Relaxed point defects in Zn3Ga4Al3Ge3N13 (P63)

Each is one defect in a periodic cell, named by the atoms that it adds and removes. Nearby atoms may have rearranged, and its site needn't be the most stable one. Unless it was free, the lattice is the bulk crystal's, which may come from another functional.

C in place of one N atom (Al12CGa16Ge12N51Zn12, charge +1, atomic moments summing to 1.5 μB), loosely relaxed in r2SCAN:
104
Lattice="0 0 10.308 11.4114 0 0 5.7057 9.8826 0" pbc="T T T"
Zn 3.514 1.031 0.004
Ga 11.824 1.75 0.008
Zn 8.765 2.525 0.004
Ge 10.941 4.779 0.012
Al 7.952 5.581 0.002
Ge 13.191 7.091 0.01
Ge 10.078 7.899 0.012
Ga 7.033 8.66 0.016
Ga 15.378 9.375 0.018
N 6.502 0.35 1.883
N 11.825 1.758 1.93
N 2.746 4.057 1.88
N 10.84 4.852 1.883
N 7.899 5.451 1.884
N 13.155 6.958 1.877
N 10.195 7.961 1.88
N 7.045 8.676 1.931
N 15.374 9.388 1.932
N 3.577 1.071 2.042
N 8.709 2.557 2.041
N 5.722 3.283 1.96
C 4.848 6.305 2.036
Ga 11.383 6.59 2.524
Ga 1.744 0.547 2.604
Ga 10.1 1.252 2.601
Ge 7.038 1.977 2.586
Ge 3.922 2.805 2.587
Zn 12.276 3.553 2.58
Al 9.19 4.291 2.582
Ge 6.217 5.092 2.582
Al 14.439 5.794 2.576
Zn 8.35 7.357 2.575
Ga 5.307 8.193 2.574
Zn 13.601 8.851 2.572
Al 10.548 9.671 2.577
N 1.736 0.52 4.517
N 10.092 1.231 4.516
N 6.914 1.921 4.456
N 3.924 2.937 4.457
N 9.268 4.419 4.466
N 6.3 5.016 4.464
N 14.34 5.808 4.466
N 11.403 6.583 4.543
N 5.293 8.12 4.501
N 10.614 9.524 4.462
N 12.276 3.614 4.615
N 8.41 7.32 4.619
N 13.546 8.817 4.616
Ga 5.713 3.29 5.094
Zn 4.836 6.313 5.14
Al 6.567 0.211 5.153
Zn 3.519 1.03 5.158
Ga 11.824 1.745 5.175
Zn 8.763 2.523 5.162
Al 2.606 4.078 5.154
Ge 10.945 4.776 5.169
Al 7.951 5.578 5.157
Ge 13.197 7.088 5.169
Ge 10.082 7.896 5.167
Ga 7.03 8.644 5.167
Ga 15.378 9.361 5.169
N 6.501 0.352 7.038
N 2.762 4.069 7.038
N 10.829 4.857 7.037
N 7.855 5.45 7.043
N 13.189 6.943 7.037
N 10.204 7.953 7.036
N 11.824 1.759 7.089
N 5.708 3.293 7.115
N 7.022 8.636 7.089
N 15.383 9.346 7.09
N 3.567 1.06 7.197
N 8.709 2.551 7.198
N 4.839 6.253 7.193
Ga 1.722 0.517 7.74
Ga 10.103 1.226 7.74
Ge 7.035 1.982 7.74
Ge 3.909 2.793 7.741
Zn 12.277 3.551 7.728
Al 9.176 4.291 7.731
Ge 6.176 5.092 7.739
Al 14.503 5.791 7.725
Ga 11.402 6.583 7.677
Zn 8.354 7.348 7.731
Ga 5.292 8.12 7.729
Zn 13.599 8.849 7.73
Al 10.545 9.668 7.73
N 6.912 1.924 9.609
N 3.922 2.937 9.611
N 9.265 4.422 9.615
N 6.285 5.025 9.618
N 14.346 5.811 9.617
N 10.613 9.526 9.615
N 1.736 0.528 9.66
N 10.091 1.236 9.659
N 11.4 6.583 9.693
N 5.295 8.134 9.675
N 12.273 3.618 9.769
N 8.406 7.325 9.772
N 13.547 8.819 9.772
Al 6.566 0.212 10.306
Ga 5.71 3.288 10.253
Al 2.602 4.079 10.302
Zn 4.825 6.335 10.27

C in place of one N atom (Al12CGa16Ge12N51Zn12, charge +3), loosely relaxed in r2SCAN:
104
Lattice="0 0 10.308 11.4114 0 0 5.7057 9.8826 0" pbc="T T T"
Zn 3.517 1.014 0.009
Ga 11.835 1.732 0
Zn 8.765 2.532 -0.001
Ge 10.955 4.756 0.011
Al 7.97 5.568 0.007
Ge 10.09 7.887 0.002
Ga 7.044 8.634 0.014
N 15.181 9.667 1.815
N 6.486 0.372 1.884
N 11.833 1.735 1.925
N 2.807 4.063 1.876
N 10.85 4.834 1.887
N 7.882 5.454 1.886
N 13.18 6.946 1.878
N 10.242 7.957 1.874
N 7.056 8.588 1.94
N 3.543 1.054 2.049
N 8.698 2.603 2.042
N 5.709 3.305 1.972
C 15.502 8.547 2.033
Ga 11.364 6.556 2.539
Ga 1.709 0.483 2.622
Ge 7.037 2.005 2.604
Ge 3.933 2.77 2.609
Zn 12.291 3.535 2.581
Al 9.175 4.328 2.591
Ge 6.18 5.129 2.601
Zn 8.449 7.318 2.583
Al 10.517 9.676 2.585
Ga 10.144 1.517 2.689
Al 14.294 5.707 2.659
Zn 13.28 8.798 2.676
Ga 5.679 7.641 2.778
N 1.751 0.489 4.52
N 10.107 1.202 4.531
N 6.932 1.904 4.461
N 3.937 2.908 4.469
N 9.29 4.402 4.47
N 6.315 4.979 4.485
N 14.375 5.785 4.485
N 11.431 6.561 4.547
N 10.637 9.502 4.461
N 12.298 3.594 4.611
N 8.439 7.296 4.622
N 5.342 8.024 4.58
N 13.569 8.795 4.632
Ga 5.725 3.261 5.112
Al 6.574 0.206 5.17
Zn 3.53 1.002 5.174
Ga 11.867 1.721 5.188
Zn 8.766 2.518 5.178
Al 2.621 4.033 5.18
Ge 10.964 4.75 5.177
Al 7.97 5.554 5.168
Zn 4.862 6.227 5.237
Ge 13.209 7.061 5.193
Ge 10.104 7.878 5.18
Ga 7.087 8.633 5.213
Ga 15.425 9.318 5.168
N 6.511 0.338 7.045
N 10.852 4.833 7.042
N 13.209 6.916 7.048
N 10.231 7.931 7.043
N 11.859 1.748 7.089
N 5.725 3.263 7.128
N 2.78 4.045 7.052
N 7.876 5.43 7.051
N 7.07 8.623 7.113
N 15.407 9.33 7.107
N 3.58 1.039 7.205
N 8.717 2.544 7.196
N 4.858 6.221 7.253
Ga 10.127 1.255 7.685
Ge 7.051 1.965 7.748
Zn 12.295 3.536 7.74
Al 9.197 4.278 7.737
Ge 6.211 5.046 7.742
Al 14.512 5.756 7.73
Ga 11.412 6.556 7.682
Zn 8.384 7.318 7.742
Ga 5.349 8.093 7.7
Zn 13.577 8.831 7.668
Al 10.553 9.649 7.736
Ga 1.744 0.503 7.767
Ge 3.927 2.765 7.75
N 10.099 1.266 9.628
N 6.929 1.913 9.619
N 3.936 2.917 9.618
N 9.28 4.412 9.62
N 6.308 4.992 9.631
N 14.364 5.791 9.641
N 10.619 9.516 9.621
N 1.737 0.502 9.686
N 11.421 6.568 9.704
N 5.309 8.097 9.674
N 12.29 3.599 9.785
N 8.418 7.308 9.781
N 13.533 8.802 9.757
Ga 15.362 9.371 9.889
Zn 4.846 6.28 10.046
Al 6.56 0.212 10.299
Ga 5.715 3.264 10.263
Al 2.618 4.049 10.297
Ge 13.196 7.067 10.299

C in place of one N atom (Al12CGa16Ge12N51Zn12, atomic moments summing to 0.7 μB), loosely relaxed in r2SCAN:
104
Lattice="0 0 10.308 11.4114 0 0 5.7057 9.8826 0" pbc="T T T"
Al 6.568 0.212 0.004
Zn 3.509 1.035 0.012
Ga 11.822 1.754 0.009
Zn 8.765 2.529 0.01
Al 2.603 4.092 0.004
Ge 10.942 4.784 0.019
Al 7.946 5.586 0.015
Zn 4.856 6.379 0.021
Ge 13.202 7.091 0.023
Ge 10.073 7.902 0.018
Ga 7.017 8.67 0.008
Ga 15.397 9.38 0.006
N 6.499 0.346 1.888
N 11.822 1.769 1.927
N 2.742 4.058 1.888
N 10.832 4.858 1.889
N 7.883 5.442 1.896
N 13.158 6.949 1.89
N 10.194 7.96 1.886
N 7.044 8.671 1.926
N 15.372 9.387 1.923
N 3.574 1.07 2.049
N 8.703 2.558 2.048
N 5.716 3.275 1.969
C 4.829 6.265 2.051
Ga 11.384 6.591 2.53
Ga 5.299 8.177 2.547
Ga 1.727 0.54 2.588
Ga 10.101 1.246 2.589
Ge 7.034 1.976 2.59
Ge 3.914 2.804 2.593
Zn 12.271 3.552 2.583
Al 9.181 4.292 2.587
Ge 6.193 5.089 2.606
Al 14.452 5.786 2.608
Zn 8.336 7.349 2.574
Zn 13.607 8.846 2.573
Al 10.543 9.67 2.582
N 1.731 0.523 4.505
N 10.087 1.23 4.506
N 6.908 1.917 4.462
N 3.919 2.939 4.466
N 9.269 4.419 4.473
N 6.309 5.002 4.488
N 14.324 5.802 4.494
N 5.288 8.107 4.484
N 10.609 9.525 4.469
N 12.272 3.614 4.624
N 11.397 6.587 4.551
N 8.407 7.316 4.621
N 13.54 8.814 4.619
Ga 5.71 3.287 5.108
Zn 4.835 6.308 5.136
Al 6.565 0.208 5.157
Zn 3.506 1.031 5.161
Ga 11.818 1.741 5.169
Zn 8.764 2.52 5.162
Al 2.598 4.078 5.168
Ge 10.944 4.777 5.174
Al 7.951 5.575 5.167
Ge 13.192 7.087 5.181
Ge 10.073 7.896 5.172
Ga 7.021 8.646 5.153
Ga 15.381 9.359 5.155
N 6.499 0.355 7.043
N 10.825 4.864 7.043
N 10.203 7.959 7.041
N 11.821 1.766 7.083
N 5.707 3.296 7.127
N 2.761 4.074 7.051
N 7.854 5.456 7.052
N 13.188 6.948 7.05
N 7.023 8.645 7.071
N 15.38 9.356 7.072
N 3.568 1.066 7.2
N 8.704 2.561 7.2
N 4.839 6.261 7.19
Ga 1.715 0.52 7.739
Ga 10.1 1.23 7.738
Ge 7.034 1.986 7.748
Zn 12.273 3.553 7.734
Al 9.172 4.299 7.741
Ge 6.171 5.105 7.749
Al 14.511 5.801 7.738
Ga 11.401 6.589 7.687
Zn 8.342 7.36 7.735
Ga 5.292 8.138 7.731
Zn 13.608 8.853 7.735
Al 10.543 9.673 7.737
Ge 3.908 2.798 7.752
N 6.907 1.927 9.617
N 3.921 2.943 9.621
N 9.263 4.431 9.623
N 6.29 5.026 9.622
N 14.352 5.818 9.626
N 5.297 8.144 9.642
N 10.612 9.529 9.621
N 1.738 0.539 9.655
N 10.088 1.251 9.654
N 11.402 6.591 9.702
N 12.274 3.629 9.772
N 8.403 7.328 9.776
N 13.548 8.822 9.776
Ga 5.709 3.3 10.264

C in place of one N atom (Al12CGa16Ge12N51Zn12, charge +2, atomic moments summing to 0.6 μB), loosely relaxed in r2SCAN:
104
Lattice="0 0 10.308 11.4114 0 0 5.7057 9.8826 0" pbc="T T T"
Ga 11.846 1.762 0.009
Zn 8.777 2.526 0.004
Ge 10.947 4.8 0.022
Ge 10.05 7.913 0.012
N 3.435 4.402 1.763
C 4.494 5.474 1.788
N 6.506 0.305 1.886
N 11.858 1.774 1.933
N 10.789 4.884 1.895
N 7.823 5.451 1.881
N 13.062 6.995 1.854
N 10.134 7.979 1.884
N 7.033 8.67 1.924
N 15.347 9.377 1.923
N 3.572 1.102 2.027
N 5.841 3.128 1.959
N 8.743 2.546 2.05
Ga 11.306 6.624 2.541
Ga 1.761 0.558 2.614
Ga 10.108 1.253 2.602
Ge 7.108 1.894 2.61
Ge 4.07 2.772 2.604
Al 9.135 4.302 2.59
Ge 6.199 4.921 2.575
Zn 8.308 7.343 2.592
Zn 13.572 8.862 2.587
Al 10.537 9.672 2.579
Zn 11.97 3.504 2.701
Al 14.293 6.001 2.701
Ga 5.344 8.415 2.66
N 3.929 2.95 4.45
N 6.286 4.998 4.445
N 1.732 0.524 4.52
N 10.105 1.229 4.515
N 6.931 1.904 4.474
N 9.262 4.425 4.473
N 14.306 5.839 4.51
N 5.278 8.097 4.496
N 10.602 9.533 4.462
N 12.27 3.638 4.633
N 11.379 6.601 4.554
N 8.39 7.32 4.621
N 13.54 8.823 4.62
Ga 5.731 3.271 5.118
Zn 4.848 6.303 5.144
Al 6.556 0.208 5.169
Zn 3.508 1.031 5.173
Ga 11.826 1.737 5.209
Zn 8.778 2.518 5.181
Al 2.606 4.083 5.161
Ge 10.926 4.802 5.2
Al 7.937 5.58 5.159
Ge 13.151 7.123 5.212
Ge 10.05 7.913 5.179
Ga 7.023 8.648 5.184
Ga 15.374 9.368 5.189
N 6.496 0.35 7.045
N 2.767 4.078 7.038
N 7.85 5.45 7.043
N 10.187 7.965 7.042
N 11.834 1.789 7.115
N 5.715 3.289 7.117
N 10.832 4.862 7.064
N 13.166 6.967 7.055
N 7.014 8.649 7.091
N 15.388 9.361 7.096
N 3.566 1.069 7.199
N 8.717 2.555 7.207
N 4.843 6.262 7.181
Ge 7.047 1.975 7.741
Ge 3.918 2.797 7.734
Al 9.17 4.295 7.744
Ge 6.17 5.093 7.736
Al 14.501 5.819 7.693
Ga 11.38 6.602 7.69
Zn 8.335 7.356 7.733
Ga 5.291 8.132 7.749
Zn 13.605 8.871 7.737
Al 10.541 9.675 7.738
Ga 1.721 0.523 7.751
Ga 10.112 1.236 7.759
Zn 12.294 3.57 7.771
N 6.936 1.91 9.606
N 3.945 2.947 9.605
N 9.272 4.43 9.63
N 6.283 5.012 9.616
N 14.327 5.868 9.562
N 10.611 9.533 9.622
N 1.741 0.533 9.667
N 10.113 1.249 9.676
N 11.383 6.603 9.702
N 5.289 8.113 9.685
N 8.389 7.328 9.775
N 13.555 8.837 9.771
N 12.332 3.656 9.864
Ga 5.745 3.26 10.242
Al 2.686 4.161 10.24
Zn 4.81 6.342 10.236
Al 6.569 0.208 10.306
Zn 3.517 1.042 10.288
Al 7.938 5.587 10.301
Ge 13.172 7.116 10.285
Ga 7.017 8.665 10.305
Ga 15.393 9.379 10.302

C in place of one N atom (Al24CGa32Ge24N103Zn24, charge -1), relaxed in r2SCAN:
208
Lattice="-5.7057 -9.8826 -5.154 -11.4114 0 5.154 -5.7057 9.8826 -10.308" pbc="T T T"
N -13.153 -0.526 -13.529
N -11.007 1.762 -13.527
Ga -11.824 -1.745 -12.871
Ga -9.69 0.517 -12.868
Ga -12.724 1.229 -12.866
Zn -10.54 3.551 -12.881
N -11.825 -1.765 -10.952
N -17.91 -0.355 -11.002
N -12.74 1.24 -10.951
N -15.914 1.919 -11.027
N -13.562 4.433 -11.002
N -8.474 5.808 -10.999
N -9.681 0.523 -10.948
N -8.703 -2.559 -10.842
N -14.982 -1.065 -10.847
N -10.555 3.62 -10.837
Al -9.173 -4.296 -10.315
Zn -12.282 -3.551 -10.311
Ga -10.105 -1.226 -10.294
Ga -13.133 -0.517 -10.291
Al -16.25 0.218 -10.3
Zn -19.309 1.038 -10.292
Zn -7.9 1.033 -10.313
Ga -11.006 1.743 -10.291
Zn -14.071 2.524 -10.293
Al -8.81 4.081 -10.31
Ge -11.883 4.78 -10.296
Zn -6.569 6.333 -10.312
Ge -9.616 7.084 -10.3
N -9.265 -4.434 -8.429
N -15.329 -2.943 -8.431
N -18.32 -1.927 -8.426
N -6.904 -1.927 -8.428
N -21.507 -1.243 -8.373
N -10.081 -1.245 -8.376
N -13.141 -0.531 -8.374
N -16.307 0.333 -8.417
N -10.993 1.758 -8.373
C -17.118 3.296 -8.357
N -5.705 3.295 -8.352
N -8.649 4.074 -8.419
N -11.994 4.863 -8.425
N -14.958 5.478 -8.416
N -9.627 6.945 -8.429
N -12.611 7.962 -8.432
N -12.274 -3.624 -8.268
N -19.277 1.048 -8.255
N -7.838 1.06 -8.262
N -14.092 2.547 -8.256
N -6.572 6.26 -8.262
Ga -17.118 -3.291 -7.794
Ga -11.416 6.589 -7.792
Al -7.942 -5.586 -7.737
Ge -10.944 -4.784 -7.726
Al -14.015 -4.087 -7.737
Zn -20.178 -2.523 -7.732
Zn -8.761 -2.531 -7.732
Ga -11.816 -1.745 -7.719
Zn -14.925 -1.021 -7.732
Al -17.98 -0.203 -7.737
Al -6.567 -0.212 -7.734
Ga -9.689 0.516 -7.718
Ga -12.722 1.232 -7.715
Ge -15.806 2.011 -7.73
Ge -18.886 2.801 -7.73
Ge -7.498 2.797 -7.727
Zn -10.547 3.551 -7.733
Al -13.658 4.297 -7.737
Ge -16.661 5.074 -7.728
Ge -5.24 5.097 -7.727
Al -8.31 5.796 -7.734
Zn -14.474 7.352 -7.728
Zn -9.224 8.859 -7.733
N -7.852 -5.45 -5.855
N -10.827 -4.865 -5.858
N -14.177 -4.077 -5.854
N -4.504 1.924 -5.854
N -7.492 2.937 -5.852
N -5.12 5.022 -5.852
N -7.032 -8.638 -5.801
N -17.115 -3.295 -5.776
N -5.705 -3.297 -5.775
N -11.819 -1.768 -5.801
N -17.909 -0.359 -5.845
N -6.497 -0.362 -5.848
N -9.672 0.524 -5.799
N -12.729 1.235 -5.794
N -15.9 1.916 -5.833
N -18.92 2.929 -5.833
N -13.558 4.435 -5.845
N -16.534 5.042 -5.832
N -8.473 5.807 -5.848
N -11.412 6.59 -5.774
N -17.531 8.129 -5.795
N -8.703 -2.562 -5.692
N -14.976 -1.068 -5.686
N -10.549 3.621 -5.688
N -14.412 7.331 -5.684
Zn -8.351 -7.352 -5.154
Ga -11.411 -6.588 -5.213
Al -14.512 -5.797 -5.159
Al -9.174 -4.3 -5.159
Zn -12.28 -3.553 -5.154
Al -16.246 0.214 -5.157
Al -4.838 0.209 -5.16
Zn -7.896 1.025 -5.157
Zn -14.061 2.526 -5.161
Ga -17.117 3.298 -5.241
Ga -5.705 3.296 -5.222
Al -8.81 4.086 -5.16
Al -14.885 5.59 -5.156
Ge -17.581 -5.098 -5.148
Ge -6.172 -5.103 -5.145
Ge -15.319 -2.797 -5.146
Ge -18.444 -1.985 -5.146
Ge -7.032 -1.992 -5.146
Ga -10.101 -1.229 -5.141
Ga -13.127 -0.52 -5.14
Ga -11.001 1.742 -5.14
Ge -11.881 4.784 -5.148
Ge -9.617 7.088 -5.146
Ge -12.743 7.901 -5.143
Ga -15.811 8.661 -5.136
N -10.621 -9.527 -3.281
N -14.354 -5.804 -3.28
N -17.702 -5.021 -3.278
N -6.296 -5.02 -3.277
N -9.263 -4.433 -3.28
N -15.331 -2.94 -3.275
N -3.922 -2.934 -3.275
N -6.906 -1.927 -3.277
N -16.319 0.353 -3.267
N -4.911 0.357 -3.275
N -8.644 4.072 -3.274
N -11.995 4.862 -3.274
N -14.969 5.453 -3.265
N -11.412 -6.588 -3.204
N -10.084 -1.243 -3.224
N -13.143 -0.528 -3.222
N -10.997 1.763 -3.222
N -5.705 3.293 -3.202
N -8.411 -7.321 -3.119
N -12.278 -3.62 -3.119
N -7.84 1.061 -3.116
N -14.114 2.558 -3.11
N -2.706 2.56 -3.117
Ge -10.082 -7.898 -2.572
Ge -13.211 -7.086 -2.571
Zn -16.245 -6.327 -2.574
Al -7.946 -5.585 -2.577
Ge -10.944 -4.781 -2.57
Al -14.013 -4.088 -2.577
Ga -17.116 -3.296 -2.636
Ga -5.705 -3.299 -2.636
Zn -8.765 -2.535 -2.576
Ga -11.817 -1.749 -2.561
Zn -14.92 -1.027 -2.578
Zn -3.507 -1.029 -2.579
Al -6.569 -0.215 -2.582
Ga -9.693 0.514 -2.563
Ga -12.719 1.228 -2.564
Ge -15.79 1.99 -2.575
Ge -4.375 1.987 -2.573
Ge -7.501 2.794 -2.572
Zn -10.545 3.554 -2.58
Al -13.649 4.298 -2.581
N -13.203 -6.943 -0.718
N -10.824 -4.857 -0.718
N -14.175 -4.076 -0.694
N -6.5 -0.358 -0.7
N -4.506 1.925 -0.705
N -7.49 2.937 -0.704
N -13.555 4.432 -0.695
N -15.381 -9.351 -0.645
N -5.708 -3.295 -0.62
N -11.822 -1.767 -0.645
N -9.675 0.526 -0.647
N -12.734 1.24 -0.646
N -16.254 -6.261 -0.537
N -8.706 -2.558 -0.539
N -14.978 -1.065 -0.536
N -3.572 -1.064 -0.538
N -10.547 3.622 -0.539
Ga -16.708 -8.137 0.02
Ga -11.41 -6.589 -0.026
Al -14.509 -5.802 0.009
Al -9.182 -4.298 0.009
Zn -12.267 -3.562 0.02
Ge -15.317 -2.799 0.01
Ge -7.037 -1.988 0.008
Ga -10.103 -1.229 0.018
Ga -13.126 -0.52 0.016
Ga -1.72 -0.514 0.016
Al -4.842 0.21 -0.006
Zn -7.898 1.023 0.001
Ga -11.001 1.744 0.014
Zn -14.056 2.528 -0.004
N -14.382 -5.808 1.891
N -10.086 -1.232 1.933
N -13.146 -0.517 1.931
N -10.998 1.771 1.93
N -7.842 1.062 2.035
N -12.278 -3.592 2.054
Al -14.01 -4.091 2.572
Ga -11.821 -1.747 2.593
Al -6.57 -0.21 2.576
Ga -9.692 0.521 2.594
Ga -12.716 1.23 2.592
